Relaxed structures from a DFT study of Co(cyclo[CCHCHCHCH]) adsorbed on Si-terminated CoSi2(111) precovered with 2.0 Co(Cp) per nm²

They can include metastable forms and reference structures, such as a clean host or a free molecule. Learned potentials proposed many of the starting structures, and made any amorphous part.

A slab (C20Co52H19Si96), relaxed in rev-vdW-DF2 with the first 72 atoms held:
187
Lattice="13.1029 0 0 -6.5515 11.3475 0 0 0 27.5" pbc="T T F"
Si 4.368 0 6
Si 10.919 0 6
Si 1.092 1.891 6
Si 7.643 1.891 6
Si -2.184 3.783 6
Si 4.368 3.783 6
Si 1.092 5.674 6
Si 7.643 5.674 6
Si -2.184 7.565 6
Si 4.368 7.565 6
Si -5.46 9.456 6
Si 1.092 9.456 6
Co 2.184 0 6.772
Co 8.735 0 6.772
Co -1.092 1.891 6.772
Co 5.46 1.891 6.772
Co 2.184 3.783 6.772
Co 8.735 3.783 6.772
Co -1.092 5.674 6.772
Co 5.459 5.674 6.772
Co -4.368 7.565 6.772
Co 2.184 7.565 6.772
Co -1.092 9.456 6.772
Co 5.459 9.456 6.772
Si 0 0 7.544
Si 6.551 0 7.544
Si 3.276 1.891 7.544
Si 9.827 1.891 7.544
Si 0 3.783 7.544
Si 6.551 3.783 7.544
Si -3.276 5.674 7.544
Si 3.276 5.674 7.544
Si 0 7.565 7.544
Si 6.551 7.565 7.544
Si -3.276 9.456 7.544
Si 3.276 9.456 7.544
Si 2.184 0 9.088
Si 8.735 0 9.088
Si -1.092 1.891 9.088
Si 5.46 1.891 9.088
Si 2.184 3.783 9.088
Si 8.735 3.783 9.088
Si -1.092 5.674 9.088
Si 5.459 5.674 9.088
Si -4.368 7.565 9.088
Si 2.184 7.565 9.088
Si -1.092 9.456 9.088
Si 5.459 9.456 9.088
Co 0 0 9.861
Co 6.551 0 9.861
Co 3.276 1.891 9.861
Co 9.827 1.891 9.861
Co 0 3.783 9.861
Co 6.551 3.783 9.861
Co -3.276 5.674 9.861
Co 3.276 5.674 9.861
Co 0 7.565 9.861
Co 6.551 7.565 9.861
Co -3.276 9.456 9.861
Co 3.276 9.456 9.861
Si 4.368 0 10.633
Si 10.919 0 10.633
Si 1.092 1.891 10.633
Si 7.643 1.891 10.633
Si -2.184 3.783 10.633
Si 4.368 3.783 10.633
Si 1.092 5.674 10.633
Si 7.643 5.674 10.633
Si -2.184 7.565 10.633
Si 4.368 7.565 10.633
Si -5.46 9.456 10.633
Si 1.092 9.456 10.633
Si 0.004 0.006 12.178
Si 6.559 0.001 12.18
Si 3.273 1.898 12.18
Si 9.821 1.901 12.183
Si -0.004 3.78 12.182
Si 6.55 3.78 12.178
Si -3.267 5.675 12.178
Si 3.288 5.673 12.183
Si 0.003 7.571 12.178
Si 6.549 7.573 12.178
Si -3.281 9.447 12.179
Si 3.276 9.451 12.182
Co 10.919 0.004 12.914
Co 1.095 5.675 12.913
Co 7.648 5.68 12.912
Co -2.187 11.342 12.906
Co 1.09 1.896 12.963
Co 7.641 1.894 12.968
Co -2.184 3.786 12.965
Co 4.371 3.781 12.967
Co -2.175 7.565 12.954
Co 4.372 7.566 12.963
Co -5.463 9.463 12.954
Co 1.097 9.458 12.963
Si 2.18 0.002 13.712
Si 8.736 0.005 13.717
Si -1.096 1.897 13.72
Si 5.456 1.885 13.71
Si 2.188 3.786 13.717
Si 8.728 3.789 13.718
Si -1.088 5.676 13.722
Si 5.47 5.67 13.718
Si -4.362 7.575 13.709
Si 2.191 7.564 13.717
Si -1.089 9.454 13.714
Si 5.46 9.46 13.72
Si -2.205 11.311 15.145
Si 1.087 5.669 15.157
Si 7.658 5.698 15.158
Si 4.367 11.341 15.158
Si 1.08 1.89 15.259
Si 7.615 1.904 15.279
Si 4.394 3.765 15.278
Si 10.894 3.797 15.267
Si 4.394 7.549 15.265
Si -2.179 7.559 15.252
Si 1.096 9.446 15.259
Si 7.637 9.457 15.251
Co 5.398 1.786 16.028
Co 2.152 3.83 16.049
Co 8.666 3.849 16.039
Co 5.553 5.646 16.038
Co 2.165 7.499 16.049
Co 8.724 7.544 16.035
Co 2.24 11.343 16.047
Co 11.964 1.841 16.055
Co -1.031 5.668 16.067
Co -1.117 9.495 16.055
Co 5.425 9.504 16.065
Co -4.322 11.345 16.05
Si 3.238 1.927 16.64
Si 9.781 1.941 16.616
Si -0.028 3.73 16.65
Si 3.343 5.659 16.613
Si -3.298 9.419 16.644
Si 3.244 9.405 16.643
Si 0.049 11.334 16.645
Si 0.043 0.004 16.654
Si -3.225 5.706 16.682
Si -0.016 7.605 16.652
Si 6.555 7.624 16.681
Si 6.458 3.617 16.858
Co 7.669 5.718 17.681
Co 1.099 5.667 17.773
Co -2.201 11.322 17.777
Co 4.357 11.338 17.773
C 6.791 4.189 18.668
H 8.938 3.537 18.927
H 5.145 5.712 18.927
C 8.176 4.293 19.096
C 6.183 5.438 19.096
C 12.095 0.183 19.486
H 0.066 0.351 19.521
C 9.809 0.552 19.465
C 3.456 0.812 19.471
H 8.842 1.049 19.464
C 4.862 1.08 19.479
C 11.085 1.197 19.474
H 2.663 1.558 19.485
H 5.331 2.062 19.465
H 11.258 2.27 19.469
H 0.382 3.485 19.509
H 2.967 4.286 19.459
C 0.73 4.515 19.48
C 2.096 4.938 19.465
H -1.182 5.699 19.473
C -0.095 5.684 19.487
C 2.115 6.368 19.463
C 0.761 6.829 19.479
H 3.002 6.997 19.455
H 0.443 7.869 19.506
H -1.788 9.061 19.464
H 5.38 9.289 19.46
H 2.705 9.721 19.486
C -1.985 10.13 19.475
H -4.23 10.214 19.459
C 4.89 10.259 19.48
C 3.477 10.487 19.469
C -3.278 10.741 19.467
H 0.075 11.033 19.519
C -1.004 11.172 19.485
C 8.406 5.573 19.686
C 7.171 6.282 19.686
H 9.348 5.934 20.094
H 7.008 7.277 20.095

A slab (C20Co52H19Si96), relaxed in rev-vdW-DF2 with the first 72 atoms held:
187
Lattice="13.1029 0 0 -6.5515 11.3475 0 0 0 27.5" pbc="T T F"
Si 4.368 0 6
Si 10.919 0 6
Si 1.092 1.891 6
Si 7.643 1.891 6
Si -2.184 3.783 6
Si 4.368 3.783 6
Si 1.092 5.674 6
Si 7.643 5.674 6
Si -2.184 7.565 6
Si 4.368 7.565 6
Si -5.46 9.456 6
Si 1.092 9.456 6
Co 2.184 0 6.772
Co 8.735 0 6.772
Co -1.092 1.891 6.772
Co 5.46 1.891 6.772
Co 2.184 3.783 6.772
Co 8.735 3.783 6.772
Co -1.092 5.674 6.772
Co 5.459 5.674 6.772
Co -4.368 7.565 6.772
Co 2.184 7.565 6.772
Co -1.092 9.456 6.772
Co 5.459 9.456 6.772
Si 0 0 7.544
Si 6.551 0 7.544
Si 3.276 1.891 7.544
Si 9.827 1.891 7.544
Si 0 3.783 7.544
Si 6.551 3.783 7.544
Si -3.276 5.674 7.544
Si 3.276 5.674 7.544
Si 0 7.565 7.544
Si 6.551 7.565 7.544
Si -3.276 9.456 7.544
Si 3.276 9.456 7.544
Si 2.184 0 9.088
Si 8.735 0 9.088
Si -1.092 1.891 9.088
Si 5.46 1.891 9.088
Si 2.184 3.783 9.088
Si 8.735 3.783 9.088
Si -1.092 5.674 9.088
Si 5.459 5.674 9.088
Si -4.368 7.565 9.088
Si 2.184 7.565 9.088
Si -1.092 9.456 9.088
Si 5.459 9.456 9.088
Co 0 0 9.861
Co 6.551 0 9.861
Co 3.276 1.891 9.861
Co 9.827 1.891 9.861
Co 0 3.783 9.861
Co 6.551 3.783 9.861
Co -3.276 5.674 9.861
Co 3.276 5.674 9.861
Co 0 7.565 9.861
Co 6.551 7.565 9.861
Co -3.276 9.456 9.861
Co 3.276 9.456 9.861
Si 4.368 0 10.633
Si 10.919 0 10.633
Si 1.092 1.891 10.633
Si 7.643 1.891 10.633
Si -2.184 3.783 10.633
Si 4.368 3.783 10.633
Si 1.092 5.674 10.633
Si 7.643 5.674 10.633
Si -2.184 7.565 10.633
Si 4.368 7.565 10.633
Si -5.46 9.456 10.633
Si 1.092 9.456 10.633
Si 0.004 0.006 12.178
Si 6.558 0.001 12.18
Si 3.273 1.898 12.18
Si 9.821 1.901 12.183
Si -0.004 3.78 12.182
Si 6.55 3.781 12.178
Si -3.268 5.675 12.178
Si 3.288 5.674 12.183
Si 0.003 7.571 12.178
Si 6.548 7.574 12.178
Si -3.281 9.448 12.179
Si 3.275 9.451 12.182
Co 10.919 0.004 12.913
Co 1.095 5.676 12.914
Co 7.647 5.681 12.912
Co -2.188 11.342 12.906
Co 1.091 1.896 12.963
Co 7.641 1.894 12.967
Co -2.185 3.786 12.963
Co 4.372 3.782 12.968
Co -2.176 7.565 12.953
Co 4.371 7.566 12.965
Co -5.464 9.464 12.955
Co 1.097 9.457 12.963
Si 2.18 0.002 13.715
Si 8.736 0.006 13.716
Si -1.096 1.897 13.717
Si 5.456 1.886 13.71
Si 2.188 3.786 13.716
Si 8.727 3.789 13.718
Si -1.089 5.676 13.72
Si 5.469 5.671 13.719
Si -4.362 7.576 13.709
Si 2.191 7.564 13.721
Si -1.089 9.454 13.712
Si 5.46 9.46 13.722
Si -2.205 11.312 15.146
Si 1.087 5.67 15.158
Si 7.657 5.7 15.157
Si 4.366 11.341 15.157
Si 1.081 1.889 15.259
Si 7.615 1.906 15.278
Si 4.393 3.766 15.279
Si 10.892 3.798 15.264
Si -2.179 7.56 15.251
Si 4.393 7.551 15.267
Si 1.097 9.445 15.259
Si 7.636 9.459 15.252
Co 5.399 1.787 16.028
Co 2.152 3.829 16.047
Co 8.665 3.85 16.038
Co 5.551 5.648 16.039
Co 8.723 7.546 16.035
Co -1.116 9.495 16.05
Co 2.241 11.344 16.047
Co 11.963 1.842 16.05
Co -1.033 5.668 16.064
Co 2.164 7.498 16.057
Co 5.423 9.507 16.068
Co -4.321 11.346 16.058
Si 3.24 1.927 16.646
Si 9.78 1.942 16.613
Si -0.029 3.729 16.641
Si 3.342 5.657 16.618
Si -3.296 9.419 16.645
Si 3.244 9.406 16.649
Si 0.05 11.334 16.638
Si 0.042 0.006 16.654
Si -3.225 5.707 16.68
Si -0.019 7.604 16.655
Si 6.554 7.626 16.682
Si 6.455 3.62 16.859
Co 7.671 5.719 17.68
Co 10.906 0.002 17.774
Co 1.087 5.658 17.774
Co -2.193 11.322 17.777
C 6.785 4.196 18.669
H 8.928 3.531 18.926
H 5.15 5.733 18.927
C 8.172 4.293 19.096
C 6.185 5.449 19.096
C 12.081 0.259 19.484
H 0.044 0.475 19.517
C 9.782 0.53 19.462
C 3.658 0.955 19.487
C 5.088 0.955 19.477
H 8.794 0.984 19.453
C 11.03 1.229 19.465
H 3.02 1.836 19.522
H 5.724 1.839 19.461
H 11.161 2.308 19.457
H 0.61 3.387 19.474
C 0.839 4.451 19.464
H 3.087 4.479 19.469
C 2.148 5.027 19.466
H -1.196 5.41 19.455
C -0.114 5.518 19.477
C 2.003 6.45 19.48
C 0.605 6.754 19.49
H 2.815 7.173 19.478
H 0.167 7.749 19.529
H -2.188 9.013 19.463
H 5.462 9.359 19.476
H 2.769 9.679 19.5
C -2.182 10.1 19.469
C 4.931 10.307 19.489
C 3.51 10.476 19.476
H -4.37 10.602 19.471
H 0.01 10.603 19.478
C -3.338 10.943 19.48
C -1.024 10.941 19.468
C 8.41 5.572 19.684
C 7.18 6.287 19.685
H 9.355 5.927 20.091
H 7.022 7.285 20.092
